Relaxed structures: Zn0.1875Cd0.8125Se/Hg0.25Cd0.25Mg0.5S0.4375Se0.5625 on InP(001)

Each layer is strained to the substrate's lattice, and an alloy is one quasirandom cell.

Bulk Hg0.25Cd0.25Mg0.5S0.4375Se0.5625, strained in its (001) plane (4 Cd, 4 Hg, 8 Mg, 7 S and 9 Se atoms), relaxed in r2SCAN+rVV10:
32
Lattice="8.3226 0 0 0 8.3226 0 0 0 11.9055" pbc="T T T"
Cd 8.254 0.059 0.706
Cd 8.29 4.118 0.667
Mg 4.162 4.16 0.739
Hg 4.216 8.27 0.763
Se 2.095 4.151 2.222
Se 2.045 0.01 2.288
Se 6.197 4.228 2.258
S 6.281 8.273 2.312
Mg 6.3 6.3 3.744
Hg 6.237 2.05 3.758
Hg 2.101 2.103 3.929
Cd 2.036 6.217 3.865
S 8.221 6.177 5.247
S 8.277 2.115 5.331
Se 4.26 6.253 5.29
S 4.217 2.088 5.375
Mg 4.238 0.057 6.719
Mg 4.273 4.12 6.728
Mg 8.222 4.165 6.662
Cd 8.235 8.286 6.688
Se 2.067 4.239 8.048
Se 2.115 8.283 8.128
S 6.185 0.011 8.212
S 6.27 4.14 8.162
Mg 6.309 2.082 9.546
Mg 6.238 6.228 9.497
Mg 2.082 6.241 9.637
Hg 2.053 2.13 9.676
Se 8.284 6.263 11.031
Se 4.277 2.12 11.129
S 8.221 2.075 11.074
Se 4.196 6.153 11.056

A superlattice of the two layers (27 Cd, 7 Hg, 10 Mg, 11 S, 37 Se and 4 Zn atoms), relaxed in r2SCAN:
96
Lattice="8.3226 0 0 0 8.3226 0 0 0 36.522" pbc="T T T"
Zn 8.299 0.004 0.737
Cd 8.293 4.19 0.7
Cd 4.175 4.146 0.823
Cd 4.152 0.032 0.862
Se 1.915 0 2.248
Se 6.381 0.007 2.271
Se 2.03 4.166 2.328
Se 6.28 4.163 2.375
Cd 1.975 2.059 3.893
Cd 6.334 2.052 3.925
Cd 1.985 6.268 3.899
Cd 6.325 6.278 3.92
Se 4.146 2.075 5.375
Se 4.149 6.25 5.383
Se 0.002 6.244 5.644
Se 0.004 2.082 5.652
Zn 0.001 -0.001 6.982
Cd 4.156 0.004 6.975
Zn 0 4.165 6.99
Cd 4.156 4.159 6.975
Se 6.356 4.16 8.448
Se 1.967 8.321 8.428
Se 6.351 8.321 8.422
Se 1.961 4.161 8.453
Cd 2.002 2.064 10.047
Cd 6.319 2.064 10.045
Cd 2.001 6.256 10.047
Cd 6.32 6.255 10.045
Se 4.16 2.08 11.543
Se 4.16 6.234 11.541
Se 8.322 1.964 11.756
Se 0 6.347 11.759
Cd 4.152 4.158 13.148
Cd 4.161 8.317 13.144
Cd 0.007 4.153 13.215
Zn 0.001 8.318 13.22
Se 1.995 8.319 14.657
Se 6.329 8.315 14.653
Se 2.104 4.149 14.79
Se 6.218 4.155 14.765
Cd 2.095 2.026 16.339
Cd 6.234 2.039 16.311
Cd 2.078 6.28 16.325
Cd 6.255 6.269 16.315
Se 8.314 2.057 17.913
Se 4.171 6.178 17.923
Se 0.001 6.275 17.928
Se 4.177 2.072 17.951
Mg 4.163 4.132 19.449
Cd 0.005 4.154 19.486
Cd 8.268 0.018 19.558
Hg 4.201 8.265 19.554
Se 2.146 4.158 21.003
Se 6.181 4.236 20.997
Se 2.061 0.007 21.113
S 6.261 8.273 21.101
Hg 6.237 2.071 22.523
Mg 6.294 6.291 22.514
Hg 2.111 2.121 22.719
Cd 2.061 6.205 22.661
S 8.22 6.175 23.999
S 8.276 2.128 24.093
Se 4.281 6.251 24.074
S 4.229 2.088 24.15
Mg 8.221 4.176 25.415
Cd 8.246 8.288 25.438
Mg 4.256 0.057 25.483
Mg 4.265 4.12 25.486
Se 2.064 4.239 26.78
S 6.266 4.142 26.889
Se 2.13 8.277 26.873
S 6.195 0.012 26.96
Mg 6.224 6.22 28.215
Mg 6.303 2.095 28.262
Hg 2.068 2.133 28.409
Mg 2.095 6.229 28.366
Se 8.278 6.247 29.714
S 8.214 2.089 29.767
Se 4.204 6.114 29.779
Se 4.293 2.149 29.857
Cd 8.228 0.053 31.266
Cd 8.272 4.122 31.274
Hg 4.234 8.263 31.336
Mg 4.186 4.158 31.418
Se 2.036 0.02 32.802
Se 2.071 4.156 32.832
Se 6.231 4.242 32.934
S 6.284 8.262 32.893
Hg 6.264 2.014 34.376
Cd 1.979 6.267 34.406
Mg 6.338 6.347 34.388
Hg 2.062 2.068 34.487
Se 4.214 6.264 35.792
S 4.182 2.077 35.89
S 8.252 6.392 35.904
S 8.296 1.958 35.963
